Relaxed structures from a DFT study of one Ta atom on free-standing pristine monolayer 1T-ZrS2

They can include metastable forms and reference structures, such as a clean host or a free molecule. Learned potentials proposed many of the starting structures, and made any amorphous part.

A slab (S32TaZr16, net moment 3 μB), relaxed in r2SCAN+rVV10:
49
Lattice="14.7135 0 0 -7.3568 12.7423 0 0 0 17" pbc="T T F"
S 8.275 8.928 6.593
S -4.485 12.279 6.612
S 6.331 12.274 6.606
S 0.921 2.666 6.726
S 4.648 2.672 6.711
S 11.9 2.675 6.711
S -0.94 5.834 6.729
S 2.776 5.835 6.725
S 6.449 5.776 6.725
S 10.102 5.778 6.721
S -2.756 9.034 6.723
S 0.919 9.05 6.718
S 4.597 9.034 6.72
S -0.878 12.258 6.721
S 2.71 12.261 6.725
S 8.278 2.666 6.796
Zr -6.434 11.163 7.776
Zr 2.829 1.629 8.092
Zr 13.717 1.632 8.08
Zr 6.439 7.873 8.056
Zr 10.11 7.873 8.058
Zr -2.691 11.198 8.088
Zr 4.522 11.199 8.075
Zr -2.74 4.782 8.215
Zr 0.919 4.779 8.151
Zr 4.574 4.778 8.215
Zr -0.915 7.964 8.155
Zr 2.748 7.962 8.158
Zr 0.913 11.137 8.219
Zr 6.449 1.6 8.254
Zr 10.092 1.602 8.259
Zr 8.272 4.746 8.267
S 4.561 0.512 9.607
S 11.991 0.511 9.601
S -0.908 3.694 9.61
S 2.741 3.7 9.611
S -2.786 6.927 9.606
S 0.918 6.904 9.599
S 4.62 6.926 9.604
S 8.275 6.955 9.591
S -0.943 10.083 9.609
S 2.781 10.088 9.607
S 8.274 0.522 9.693
S 0.924 0.565 9.665
S 6.425 3.724 9.688
S 10.124 3.724 9.687
S -4.532 10.071 9.67
S 6.355 10.056 9.671
Ta 8.264 11.119 10.407

A slab (S32TaZr16, net moment 3 μB), relaxed in r2SCAN+rVV10:
49
Lattice="14.7135 0 0 -7.3568 12.7423 0 0 0 17" pbc="T T F"
S 6.454 12.222 6.603
S 0.919 2.663 6.738
S 4.602 9.012 6.744
S -4.593 12.209 6.739
S 2.747 12.225 6.745
S 4.619 2.669 6.753
S 8.278 2.672 6.76
S 11.952 2.66 6.761
S -0.916 5.848 6.784
S 2.764 5.842 6.776
S 6.452 5.836 6.761
S 10.107 5.837 6.789
S -2.752 9.028 6.784
S 0.913 9.024 6.79
S 8.278 9.024 6.762
S -0.918 12.218 6.776
Zr 2.772 1.604 8.127
Zr 4.603 11.154 8.059
Zr 13.795 1.506 8.184
Zr 6.427 1.58 8.232
Zr 10.083 1.633 8.157
Zr 0.911 4.741 8.201
Zr -2.745 4.759 8.195
Zr 4.58 4.78 8.233
Zr 8.288 4.787 8.247
Zr 6.455 7.919 8.157
Zr -4.609 7.989 8.195
Zr 2.743 7.955 8.222
Zr 0.9 11.143 8.22
Zr -2.799 11.166 8.201
Zr 8.198 11.197 8.186
Zr -0.934 7.959 8.252
S 4.597 0.538 9.649
S 8.282 0.536 9.646
S -0.919 3.664 9.646
S 2.763 3.714 9.649
S 4.603 6.907 9.647
S -4.645 10.117 9.646
S 2.818 10.124 9.614
S 11.868 0.541 9.746
S 1.054 0.612 9.747
S 6.438 3.718 9.66
S 10.125 3.703 9.664
S -2.774 6.895 9.652
S 0.928 6.894 9.658
S 8.268 6.918 9.665
S 6.4 10.009 9.746
S -0.923 10.102 9.658
Ta 6.477 12.236 10.397

A slab (S32TaZr16, net moment 3 μB), relaxed in r2SCAN+rVV10:
49
Lattice="14.7135 0 0 -7.3568 12.7423 0 0 0 17" pbc="T T F"
S -4.657 12.246 6.606
S 0.877 2.686 6.735
S -2.803 9.034 6.736
S -0.948 12.246 6.736
S 6.389 12.233 6.735
S 4.557 2.683 6.757
S 8.235 2.695 6.756
S 11.894 2.689 6.751
S -0.966 5.862 6.77
S 2.714 5.869 6.779
S 6.404 5.859 6.784
S 10.06 5.855 6.755
S 0.887 9.045 6.784
S 8.232 9.048 6.757
S 4.551 9.051 6.78
S 2.716 12.24 6.771
Zr 13.743 1.622 8.131
Zr 6.427 1.657 8.148
Zr 10.055 7.937 8.147
Zr -2.797 11.172 8.051
Zr 2.715 1.529 8.183
Zr 10.087 1.601 8.228
Zr 0.888 4.759 8.198
Zr 4.544 4.783 8.191
Zr 8.225 4.807 8.242
Zr 11.934 4.798 8.228
Zr -0.944 7.972 8.215
Zr 2.731 7.979 8.244
Zr 6.407 8.009 8.191
Zr -6.403 11.221 8.183
Zr 0.901 11.166 8.215
Zr 4.599 11.186 8.199
S 8.228 0.557 9.639
S 11.912 0.559 9.648
S -0.965 3.739 9.648
S 2.716 3.689 9.644
S -2.807 6.93 9.639
S 4.572 6.917 9.648
S -1.019 10.145 9.608
S 6.441 10.138 9.644
S 0.745 0.632 9.743
S 4.644 0.559 9.735
S 6.387 3.724 9.659
S 10.074 3.741 9.656
S 0.87 6.918 9.652
S 8.246 6.941 9.659
S -4.599 10.033 9.737
S 2.72 10.123 9.653
Ta -4.678 12.257 10.394

A slab (S32TaZr16, net moment 3 μB), relaxed in r2SCAN+rVV10:
49
Lattice="14.7135 0 0 -7.3568 12.7423 0 0 0 17" pbc="T T F"
S 0.936 2.665 6.603
S 4.603 2.653 6.739
S 11.943 2.668 6.747
S 2.758 5.849 6.738
S 6.441 12.199 6.746
S 8.279 2.662 6.778
S -0.922 5.845 6.76
S 6.458 5.855 6.756
S 10.116 5.857 6.762
S -2.769 9.022 6.788
S 0.924 9.035 6.784
S 4.604 9.028 6.778
S 8.29 9.02 6.762
S -4.597 12.21 6.761
S -0.911 12.213 6.784
S 2.752 12.21 6.792
Zr -0.913 1.599 8.062
Zr 4.611 4.789 8.128
Zr 2.681 1.64 8.185
Zr 6.398 1.609 8.201
Zr 10.097 1.587 8.225
Zr 0.92 4.691 8.184
Zr 8.266 4.766 8.237
Zr 11.922 4.82 8.155
Zr -0.906 7.945 8.193
Zr 2.751 7.927 8.201
Zr -4.586 7.973 8.248
Zr 6.418 7.966 8.237
Zr 4.582 11.142 8.223
Zr 8.294 11.104 8.154
Zr -2.77 11.175 8.193
Zr 0.906 11.144 8.253
S 4.552 0.56 9.645
S 12.014 0.567 9.617
S 10.121 3.723 9.649
S 0.92 6.851 9.644
S 6.444 10.093 9.648
S 0.883 0.451 9.747
S 8.272 0.545 9.66
S -1.008 3.728 9.748
S 6.435 3.723 9.651
S 2.891 3.796 9.747
S -2.749 6.89 9.664
S 4.601 6.9 9.651
S 8.277 6.904 9.663
S -4.606 10.105 9.664
S -0.935 10.08 9.651
S 2.767 10.079 9.659
Ta 0.957 2.678 10.397

A slab (S32TaZr16, net moment 3 μB), relaxed in r2SCAN+rVV10:
49
Lattice="14.7135 0 0 -7.3568 12.7423 0 0 0 17" pbc="T T F"
S 4.644 2.635 6.935
S 8.275 2.641 6.907
S 11.906 2.636 6.936
S 6.441 5.846 6.875
S 10.107 5.846 6.875
S -0.927 5.892 6.937
S 2.763 5.894 6.934
S -2.749 9.033 6.908
S 0.918 9.03 6.949
S 4.584 9.034 6.908
S 8.275 9.021 6.877
S -4.56 12.182 6.938
S -0.919 12.21 6.948
S 2.754 12.211 6.949
S 6.395 12.182 6.939
S 0.917 2.655 7.594
Zr 4.649 4.809 8.337
Zr 11.895 4.81 8.337
Zr 8.274 11.087 8.341
Zr 2.992 1.462 8.409
Zr 13.558 1.462 8.41
Zr 6.491 1.594 8.391
Zr 10.058 1.593 8.392
Zr 8.273 4.786 8.35
Zr 0.921 5.051 8.406
Zr -0.95 8.012 8.392
Zr 2.785 8.015 8.392
Zr 6.439 7.962 8.352
Zr 10.109 7.963 8.353
Zr -2.733 11.106 8.391
Zr 0.917 11.149 8.355
Zr 4.569 11.107 8.392
S 8.274 0.517 9.846
S 6.458 3.739 9.806
S 10.09 3.739 9.806
S -2.791 6.911 9.807
S 4.626 6.912 9.807
S 8.274 6.902 9.803
S -4.607 10.058 9.808
S -0.909 10.096 9.846
S 2.744 10.095 9.847
S 6.442 10.058 9.808
S 4.672 0.488 9.938
S 11.876 0.487 9.938
S 0.918 6.989 9.937
S 0.918 0.334 9.963
S -1.097 3.816 9.961
S 2.931 3.817 9.958
Ta 0.917 2.657 10.125

A slab (S32TaZr16, net moment 3 μB), relaxed in r2SCAN+rVV10:
49
Lattice="14.7135 0 0 -7.3568 12.7423 0 0 0 17" pbc="T T F"
S 8.025 2.893 6.277
S 4.637 2.84 6.545
S -0.885 5.837 6.53
S 10.028 5.935 6.609
S -0.881 12.094 6.554
S 1.021 2.589 6.692
S 11.987 2.592 6.675
S 2.854 5.951 6.681
S -2.778 8.974 6.689
S 1.01 8.991 6.703
S 6.388 5.971 6.809
S -4.685 12.041 6.774
S 3.032 12.013 6.856
S 8.223 9.167 6.986
S 4.698 9.197 7.069
Zr 9.78 1.637 7.373
Zr 11.882 4.874 7.82
S 13.755 0.132 7.933
Zr 6.357 1.532 7.864
Zr 1.017 4.924 7.914
Zr 3.085 1.451 7.972
Zr 8.228 4.773 8.081
Zr -0.897 7.982 8.081
Zr -2.714 11.096 8.114
Zr 0.956 11.159 8.101
Zr 4.633 4.76 8.189
Zr 10.081 8.013 8.225
Zr 2.823 8.031 8.271
Zr 6.443 8.004 8.436
Zr -6.366 11.268 8.603
Ta 0.45 1.882 8.848
Zr 4.613 11.21 8.869
S 8.36 0.672 9.239
Zr 12.211 1.823 9.194
S 10.158 3.485 9.267
S 4.871 0.457 9.529
S 2.577 3.574 9.479
S 6.459 3.635 9.496
S -2.712 6.767 9.482
S 0.891 6.822 9.542
S -0.868 10.03 9.548
S -0.908 3.749 9.584
S 4.556 6.817 9.727
S 8.367 6.773 9.66
S -4.404 10.008 9.74
S 2.545 10.025 9.797
S 6.571 9.993 9.998
S 1.709 0.386 10.148
S 11.642 0.056 10.723

A slab (S32TaZr16, net moment 1 μB), relaxed in r2SCAN+rVV10:
49
Lattice="14.7135 0 0 -7.3568 12.7423 0 0 0 17" pbc="T T F"
S 1.157 2.848 6.604
S 6.388 11.899 6.621
S -4.597 12.194 6.769
S 4.728 2.744 6.874
S -2.754 8.942 6.871
S 8.271 8.889 6.883
S 0.93 9.025 6.921
S -0.839 12.245 6.88
S 2.734 5.823 7.043
S 4.615 9.052 7.033
S 8.398 2.665 7.126
S -1.029 5.707 7.101
S 10.164 5.726 7.144
S 6.483 5.821 7.069
S 2.816 12.366 7.107
Ta -0.423 1.3 7.391
S 12.23 2.5 7.65
Zr 2.934 1.604 8.149
Zr 8.329 10.998 8.192
Zr -2.701 11.125 8.184
Zr 6.457 1.594 8.396
Zr 4.573 4.809 8.443
Zr -0.862 7.953 8.373
Zr 2.777 7.971 8.403
Zr 10.119 7.954 8.386
Zr 0.953 11.109 8.378
Zr 0.842 4.648 8.489
Zr 6.398 7.963 8.462
Zr 4.665 11.28 8.508
Zr 8.243 4.789 8.625
Zr 9.977 1.538 8.769
Zr -2.787 4.921 8.765
S 0.82 0.609 9.402
S 4.543 0.481 9.716
S -4.577 10.153 9.706
S 2.755 3.554 9.784
S 0.929 6.922 9.822
S -0.951 10.106 9.755
S 2.739 10.068 9.835
S 6.569 10.181 9.811
Zr 13.365 1.83 9.871
S 6.38 3.669 9.928
S 4.606 6.899 9.902
S 8.3 6.971 9.937
S 8.116 0.43 9.969
S -2.749 7.09 9.962
S 10.106 3.727 10.107
S 11.554 0.237 10.396
S -0.858 4.198 10.374

A slab (S32TaZr16, net moment 1 μB), relaxed in r2SCAN+rVV10:
49
Lattice="14.7135 0 0 -7.3568 12.7423 0 0 0 17" pbc="T T F"
S 8.329 8.537 6.604
S 6.048 12.51 6.624
S 4.584 9.025 6.892
S 6.444 5.653 7.03
S 2.599 12.317 7.036
S -0.914 5.846 7.097
S 2.772 5.771 7.071
S 0.871 9.082 7.063
Zr 7.855 10.903 7.127
S 1.056 2.572 7.213
S 8.245 2.639 7.245
S 11.941 2.674 7.18
S 10.122 5.816 7.166
S -2.773 9.189 7.189
S 4.613 2.585 7.282
S -0.966 12.264 7.292
S -4.714 12.164 7.597
Zr 6.416 7.819 8.23
Zr 4.458 11.199 8.232
Zr 2.732 7.942 8.376
Zr -0.844 1.461 8.513
Zr -0.937 7.932 8.535
Zr 10.038 8.088 8.491
Zr 10.155 1.639 8.628
Zr -2.754 4.8 8.597
Zr 0.881 4.774 8.554
Zr 4.606 4.798 8.604
Zr 8.328 4.788 8.624
Zr 0.931 11.15 8.614
Zr 6.488 1.631 8.812
Zr 2.836 1.751 8.846
Zr -2.6 11.122 8.811
S 6.707 10.252 9.348
Ta -5.937 11.437 9.608
S 12.016 0.37 9.899
S 0.96 6.934 9.93
S 4.65 7.015 9.872
S 8.172 7.032 9.892
S 2.883 10.075 9.856
S -0.917 3.687 9.957
S -2.773 6.931 9.966
S 8.35 0.495 10.128
S 10.121 3.727 10.08
S 6.446 3.804 10.119
S 2.747 3.874 10.124
S -0.803 10.014 10.118
S 4.612 0.527 10.229
S 0.873 0.836 10.396
S -4.354 9.89 10.376

A slab (S32TaZr16, net moment 3 μB), relaxed in r2SCAN+rVV10:
49
Lattice="14.7135 0 0 -7.3568 12.7423 0 0 0 17" pbc="T T F"
S -4.728 11.914 6.309
S 8.246 8.309 6.462
S -2.753 8.785 6.685
S -0.854 12.36 6.806
S 0.944 9.051 6.878
S 4.614 9.113 6.915
S 6.444 5.581 7.065
S 10.145 5.582 7.097
S 2.883 12.309 7.075
S 8.32 2.6 7.169
S -0.859 5.661 7.183
S 2.745 5.779 7.168
S 12.131 2.596 7.434
S 6.694 12.6 7.359
S 4.384 2.72 7.458
Zr 8.016 10.507 7.461
S 1.207 2.442 7.78
Zr -2.844 11.077 7.752
Zr 10.085 7.843 8.221
Zr 6.372 7.801 8.297
Zr -0.939 7.994 8.291
Zr 0.868 11.169 8.309
Zr 2.754 8.003 8.367
Zr 6.43 1.614 8.464
Zr 4.6 11.13 8.542
Ta -5.518 12.74 8.502
Zr 8.279 4.742 8.635
Zr 10.161 1.575 8.688
Zr -2.745 4.752 8.709
Zr 4.661 4.943 8.712
Zr 0.946 4.904 8.781
Zr -0.84 1.67 9.248
S -4.89 10.3 9.221
Zr 3.012 2.235 9.542
S 6.646 10.025 9.548
S 4.338 0.143 9.645
S -1.099 10.149 9.567
S 8.287 6.964 9.837
S -2.821 7.083 9.818
S 2.71 10.145 9.833
S 8.151 0.435 9.926
S 0.886 7.162 9.905
S 4.585 7.163 9.941
S 6.42 3.631 10.09
S 10.088 3.693 10.122
S 11.886 0.387 10.196
S -0.93 3.958 10.316
S 2.784 4.432 10.543
S 1.041 0.828 10.691

A slab (S32TaZr16, net moment 3 μB), relaxed in r2SCAN+rVV10:
49
Lattice="14.7135 0 0 -7.3568 12.7423 0 0 0 17" pbc="T T F"
S 8.529 8.52 6.277
S 3.277 0.082 6.852
S -2.611 9.094 7.003
S 10.063 5.626 7.203
S -0.867 5.763 7.273
S 1.077 9.042 7.341
S -0.753 12.341 7.261
S 6.414 12.241 7.418
S 0.95 2.426 7.522
S 12.009 2.591 7.46
S 8.352 2.672 7.454
S 4.799 2.857 7.472
S 2.841 5.82 7.504
S 2.899 12.187 7.52
S 4.822 8.949 7.735
S 6.357 5.985 7.762
Zr 7.284 9.895 7.806
Zr 10.069 8.01 8.131
Ta -6.004 12.483 8.153
Zr -2.824 11.272 8.394
Zr -0.951 7.99 8.566
Zr -2.786 4.87 8.731
Zr 0.953 4.8 8.807
Zr 0.86 11.146 8.777
Zr 6.505 1.607 8.889
Zr 10.11 1.624 8.923
Zr 8.286 4.816 8.9
Zr 2.741 7.921 8.919
Zr 3.045 1.807 9.026
Zr -0.999 1.75 9.089
Zr 4.612 4.682 9.138
S -5.191 10.388 9.069
Zr 4.48 11.137 9.181
Zr 6.231 7.698 9.628
S -2.858 7.077 9.931
S -1.069 10.115 10.014
S 8.586 7.043 10.143
S 4.701 0.371 10.225
S 0.783 6.926 10.19
S 8.31 0.49 10.314
S 1.028 0.588 10.309
S 10.19 3.78 10.299
S -0.966 3.856 10.318
S 6.508 10.087 10.326
S 6.559 3.692 10.448
S 2.634 10.06 10.391
S 11.973 0.562 10.475
S 2.617 3.847 10.453
S 4.267 6.805 10.723

A slab (S32TaZr16, net moment 3 μB), relaxed in r2SCAN+rVV10:
49
Lattice="14.7135 0 0 -7.3568 12.7423 0 0 0 17" pbc="T T F"
Ta 0.914 0.534 6.873
S 0.918 2.857 7.033
S -4.428 12.118 7.041
S 6.261 12.111 7.039
S 4.675 2.701 7.061
S 11.877 2.699 7.061
S 8.275 8.941 7.062
S 8.275 2.669 7.151
S 6.448 5.835 7.153
S 10.102 5.833 7.151
S -0.913 5.873 7.193
S 2.75 5.872 7.194
S -2.73 9.016 7.19
S 0.919 9.028 7.2
S 4.565 9.017 7.193
S -0.896 12.191 7.192
S 2.734 12.19 7.194
Zr 6.491 1.597 8.609
Zr 10.059 1.595 8.606
Zr 2.993 1.721 8.586
Zr 13.557 1.728 8.593
Zr 4.621 4.821 8.61
Zr 8.275 4.782 8.639
Zr 11.924 4.825 8.608
Zr -4.574 7.92 8.606
Zr 6.406 7.914 8.608
Zr -0.92 7.97 8.65
Zr 8.272 10.879 8.593
Zr 0.917 4.848 8.66
Zr 2.753 7.97 8.651
Zr -2.707 11.125 8.655
Zr 0.915 11.144 8.652
Zr 4.54 11.119 8.661
S 0.917 0.533 9.404
S 6.44 3.719 10.05
S 10.111 3.72 10.048
S 8.275 6.899 10.048
S 8.275 0.547 10.093
S 4.645 0.551 10.064
S 11.905 0.552 10.063
S -0.961 3.747 10.061
S 2.798 3.744 10.059
S -2.773 6.896 10.091
S 0.917 6.908 10.125
S 4.609 6.896 10.093
S -4.593 10.037 10.06
S 6.43 10.038 10.064
S -0.918 10.086 10.124
S 2.751 10.084 10.127

A slab (S32TaZr16, net moment 3 μB), relaxed in r2SCAN+rVV10:
49
Lattice="14.7135 0 0 -7.3568 12.7423 0 0 0 17" pbc="T T F"
S 0.667 2.854 6.616
S -4.555 11.912 6.603
S 6.418 12.219 6.766
S 11.835 2.728 6.879
S 4.584 8.938 6.878
S 8.285 8.869 6.873
S 0.91 9.015 6.919
S 2.68 12.25 6.868
S -0.908 5.813 7.031
S -2.764 9.056 7.042
S 8.148 2.669 7.142
S 2.86 5.712 7.105
S 6.382 5.729 7.124
S 10.071 5.809 7.067
S -0.985 12.374 7.099
Ta 2.251 1.313 7.39
S 4.323 2.492 7.65
Zr 8.195 10.993 8.149
Zr 13.633 1.623 8.188
Zr 4.545 11.113 8.181
Zr 10.1 1.595 8.383
Zr -0.927 7.941 8.405
Zr 6.425 7.946 8.393
Zr -4.564 7.969 8.442
Zr 2.703 7.956 8.375
Zr 0.879 11.104 8.368
Zr 0.996 4.652 8.507
Zr -2.743 4.812 8.457
Zr -2.835 11.277 8.484
Zr 8.299 4.801 8.623
Zr 6.572 1.546 8.766
Zr 4.616 4.926 8.765
S 1.031 0.578 9.401
S 11.997 0.479 9.703
S 6.417 10.161 9.714
S -0.909 3.555 9.809
S 0.91 6.927 9.833
S -0.909 10.07 9.819
S 2.787 10.106 9.751
S -4.739 10.172 9.782
Zr 3.171 1.848 9.871
S 10.161 3.661 9.934
S -2.769 6.896 9.9
S 8.26 6.974 9.926
S 8.432 0.427 9.96
S 4.588 7.091 9.967
S 6.448 3.72 10.106
S 4.978 0.237 10.369
S 2.702 4.213 10.397

A slab (S32TaZr16, net moment 3 μB), relaxed in r2SCAN+rVV10:
49
Lattice="14.7135 0 0 -7.3568 12.7423 0 0 0 17" pbc="T T F"
Ta 0.918 0.58 6.603
S 8.275 2.641 7.35
S 0.918 2.813 7.254
S 6.423 5.846 7.342
S 10.126 5.846 7.344
S 0.918 9.03 7.34
S -4.548 12.143 7.253
S 6.384 12.143 7.254
S -0.938 12.215 7.337
S 2.774 12.216 7.337
S 4.549 2.632 7.355
S 11.999 2.633 7.356
S -0.918 5.845 7.351
S 2.752 5.845 7.351
S -2.76 9.036 7.354
S 4.596 9.036 7.353
S 8.275 9.098 7.385
Zr 8.275 4.767 8.749
Zr -0.843 1.552 8.815
Zr 2.679 1.552 8.816
Zr 6.41 1.597 8.806
Zr 10.14 1.596 8.807
Zr -2.729 4.753 8.802
Zr 4.566 4.754 8.8
Zr -0.929 7.949 8.767
Zr 2.766 7.95 8.767
Zr 6.434 7.948 8.778
Zr 10.116 7.947 8.78
Zr -2.71 11.142 8.845
Zr 4.546 11.143 8.845
Zr 0.919 11.164 8.754
Zr 0.917 4.796 8.871
Zr -6.439 11.158 8.941
S 4.6 0.534 10.239
S 8.274 0.524 10.213
S 11.949 0.534 10.239
S 6.439 3.727 10.217
S 10.11 3.726 10.217
S -2.758 6.911 10.225
S 0.918 6.93 10.246
S 4.593 6.911 10.224
S 8.274 6.899 10.211
S -0.909 10.099 10.239
S 2.744 10.1 10.24
S -0.926 3.723 10.263
S 2.763 3.722 10.262
S -4.585 10.088 10.257
S 6.421 10.088 10.256
S 0.918 0.554 10.397

A slab (S32TaZr16, net moment 3 μB), relaxed in r2SCAN+rVV10:
49
Lattice="14.7135 0 0 -7.3568 12.7423 0 0 0 17" pbc="T T F"
S 6.629 12.47 6.308
S 1.524 3.037 6.459
S -4.386 12.326 6.682
S 8.182 8.896 6.803
S -0.988 5.782 6.912
S -2.769 8.992 6.876
S 4.837 2.758 7.093
S 10.093 5.684 7.074
S 2.986 5.964 7.059
S 6.507 5.829 7.166
S 0.965 9.07 7.165
S -0.734 12.249 7.181
S 11.746 2.236 7.359
S 8.416 2.531 7.434
Zr -0.494 2.14 7.461
S 4.435 9.18 7.455
Zr -6.415 11.26 7.75
S 3.084 12.069 7.78
Zr 2.848 1.68 8.217
Zr 1.03 4.915 8.293
Zr 10.073 7.998 8.31
Zr -2.795 11.151 8.289
Zr -0.956 7.948 8.363
Ta 12.874 0.004 8.5
Zr -2.741 4.785 8.54
Zr 6.415 7.961 8.459
Zr 4.631 4.794 8.63
Zr 6.467 1.592 8.707
Zr 8.314 4.747 8.687
Zr 2.65 7.826 8.707
Zr 0.824 11.063 8.781
S 0.589 0.677 9.22
Zr 10.089 1.485 9.25
S -0.76 3.568 9.547
Zr 4.168 10.61 9.541
S -4.741 10.213 9.566
S 6.642 10.506 9.641
S 4.409 0.495 9.815
S 2.71 3.676 9.834
S -2.832 6.916 9.831
S 0.688 6.783 9.934
S 8.295 7.06 9.924
S -1.162 9.985 9.903
S 6.442 3.752 10.12
S 4.662 6.959 10.085
S 10.205 3.849 10.195
S 8.06 0.419 10.316
S 2.152 9.706 10.54
S 11.758 0.274 10.692

A slab (S32TaZr16, net moment 3 μB), relaxed in r2SCAN+rVV10:
49
Lattice="14.7135 0 0 -7.3568 12.7423 0 0 0 17" pbc="T T F"
Ta 11.955 0.579 6.603
S 4.596 2.639 7.349
S 11.951 2.812 7.253
S -0.926 5.845 7.349
S 2.745 5.846 7.342
S 6.448 5.847 7.342
S 10.119 5.845 7.35
S -2.76 9.03 7.338
S 2.706 12.144 7.254
S 6.488 12.141 7.253
S -4.617 12.215 7.336
S -0.904 12.215 7.336
S 0.872 2.631 7.354
S 8.321 2.631 7.355
S 0.918 9.036 7.353
S 8.275 9.036 7.354
S 4.597 9.098 7.386
Zr 4.595 4.766 8.748
Zr 2.732 1.597 8.807
Zr 6.46 1.599 8.807
Zr 10.191 1.552 8.815
Zr 13.715 1.551 8.812
Zr 0.886 4.754 8.799
Zr 8.305 4.754 8.798
Zr -0.913 7.95 8.765
Zr 2.755 7.947 8.778
Zr 6.438 7.947 8.779
Zr 10.107 7.95 8.766
Zr -6.388 11.144 8.845
Zr 0.868 11.144 8.845
Zr -2.76 11.166 8.752
Zr -2.761 4.796 8.871
Zr 4.596 11.161 8.941
S 0.921 0.534 10.239
S 4.596 0.523 10.213
S 8.271 0.534 10.239
S 2.761 3.727 10.216
S 6.432 3.727 10.216
S -2.76 6.93 10.245
S 0.915 6.91 10.223
S 4.596 6.898 10.21
S 8.278 6.91 10.224
S -4.586 10.099 10.239
S -0.934 10.099 10.239
S -0.916 3.722 10.261
S 10.108 3.723 10.261
S 2.741 10.086 10.255
S 6.451 10.087 10.256
S 11.954 0.554 10.397

A slab (S32TaZr16, net moment 3 μB), relaxed in r2SCAN+rVV10:
49
Lattice="14.7135 0 0 -7.3568 12.7423 0 0 0 17" pbc="T T F"
S 4.866 2.886 6.312
S -0.9 5.839 6.546
S -0.858 12.109 6.513
S 0.882 2.617 6.648
S 8.279 2.825 6.605
S 2.869 5.906 6.642
S 9.995 5.958 6.679
S -2.8 8.935 6.677
S 0.992 8.978 6.659
S -4.754 11.924 6.67
S 11.902 2.607 6.799
S 2.943 12.104 6.83
S 6.515 5.957 6.852
S 4.717 9.206 7.001
S 8.239 9.2 7.06
Zr 3.032 1.539 7.296
Zr 11.848 4.945 7.838
Zr 6.489 1.537 7.865
Zr 0.996 4.819 7.898
S 13.91 0.181 7.953
Zr 9.822 1.504 8.04
Zr -2.701 11.127 7.991
Zr 4.629 4.726 8.093
Zr -0.87 7.958 8.089
Zr 0.951 11.079 8.077
Zr 2.85 7.987 8.198
Zr 8.247 4.794 8.269
Zr -4.612 8.069 8.285
Zr 6.469 8.024 8.433
Zr -6.312 11.341 8.736
Zr 4.623 11.262 8.663
Ta 0.768 1.78 9.101
Zr 12.541 1.958 9.089
S 4.512 0.61 9.174
S 2.735 3.394 9.262
S 8.027 0.464 9.506
S 6.416 3.61 9.52
S 10.319 3.657 9.521
S -2.683 6.799 9.526
S 0.937 6.837 9.49
S -0.917 10.055 9.501
S -0.625 3.786 9.678
S 4.557 6.789 9.654
S 2.62 10.01 9.716
S 8.367 6.854 9.753
S -4.318 10.088 9.755
S 6.472 10.053 9.958
S 11.155 0.313 10.212
S 1.271 0.227 10.688

A slab (S32TaZr16, net moment 3 μB), relaxed in r2SCAN+rVV10:
49
Lattice="14.7135 0 0 -7.3568 12.7423 0 0 0 17" pbc="T T F"
Zr 6.743 10.217 6.704
S 8.478 8.562 6.829
S 6.487 5.617 7.085
S 4.58 9.067 7.094
S -4.679 12.248 7.143
S 4.649 2.647 7.228
S -2.714 9.064 7.225
S 0.932 9.077 7.223
S -0.9 12.275 7.227
S 2.773 12.328 7.179
S 6.522 12.563 7.245
S 8.33 2.64 7.303
S 0.933 2.758 7.329
S 10.215 5.738 7.291
S -0.895 5.859 7.319
S 2.772 5.856 7.252
S 11.986 2.74 7.38
Zr 6.514 7.704 8.422
Zr -4.544 7.867 8.581
Zr 2.833 8.027 8.637
Zr -2.688 11.192 8.634
Zr 4.503 11.321 8.634
Zr 2.84 1.795 8.677
Zr 8.329 4.722 8.75
Zr 4.627 4.812 8.679
Zr -0.878 8.012 8.695
Zr 0.937 11.171 8.675
Zr 6.474 1.603 8.762
Zr 10.144 1.65 8.807
Zr -0.884 1.691 8.837
Zr 0.959 4.875 8.769
Ta -6.186 11.555 8.784
Zr -2.688 4.784 8.853
S 6.681 10.106 9.339
S 4.685 6.932 10.042
S -4.697 10.177 9.985
S 4.599 0.544 10.115
S 8.279 6.939 10.058
S 0.99 7.021 10.145
S -0.929 10.163 10.134
S 2.802 10.153 10.101
S 8.287 0.526 10.176
S 11.964 0.547 10.226
S 1.012 0.635 10.243
S 6.454 3.736 10.161
S 2.829 3.757 10.201
S -2.753 7.017 10.164
S 10.129 3.745 10.266
S -0.84 3.825 10.296

A slab (S32TaZr16, net moment 3 μB), relaxed in r2SCAN+rVV10:
49
Lattice="14.7135 0 0 -7.3568 12.7423 0 0 0 17" pbc="T T F"
S -4.16 12.367 6.313
S 8.065 8.225 6.787
S -2.711 9.041 7.042
S 1.007 9.082 7.247
S -0.781 12.456 7.245
S 10.114 5.683 7.285
S -0.842 5.751 7.346
S 6.522 12.503 7.324
S 8.306 2.643 7.499
S 12.019 2.64 7.51
S 6.37 5.593 7.493
S 2.84 5.771 7.479
S 4.751 9.175 7.479
S 2.886 12.228 7.475
S 1.187 2.475 7.737
S 4.487 2.622 7.825
Zr 7.332 10.248 7.909
Ta -5.757 12.707 7.899
Zr 10.031 8.043 8.336
Zr -2.863 11.356 8.264
Zr -0.955 8.024 8.568
Zr 2.731 7.949 8.731
Zr 0.821 11.192 8.715
Zr -2.733 4.871 8.803
Zr 10.145 1.635 8.912
Zr 0.98 4.782 8.907
Zr 8.352 4.772 8.923
Zr 6.485 1.633 9.007
Zr 6.367 7.667 8.959
S -5.158 10.546 9.045
Zr -0.917 1.682 9.101
Zr 4.672 4.797 9.135
Zr 4.401 11.143 9.163
Zr 2.942 1.805 9.704
S -1.089 10.145 9.941
S -2.856 7.098 9.999
S 0.858 7.031 10.149
S 8.462 7.01 10.17
S 6.452 10.019 10.2
S 4.769 0.254 10.329
S 8.334 0.453 10.323
S 10.193 3.758 10.342
S 2.597 10.044 10.321
S 0.934 0.483 10.351
S -0.922 3.848 10.359
S 4.451 6.992 10.394
S 11.966 0.55 10.455
S 6.556 3.721 10.487
S 2.692 4.066 10.687
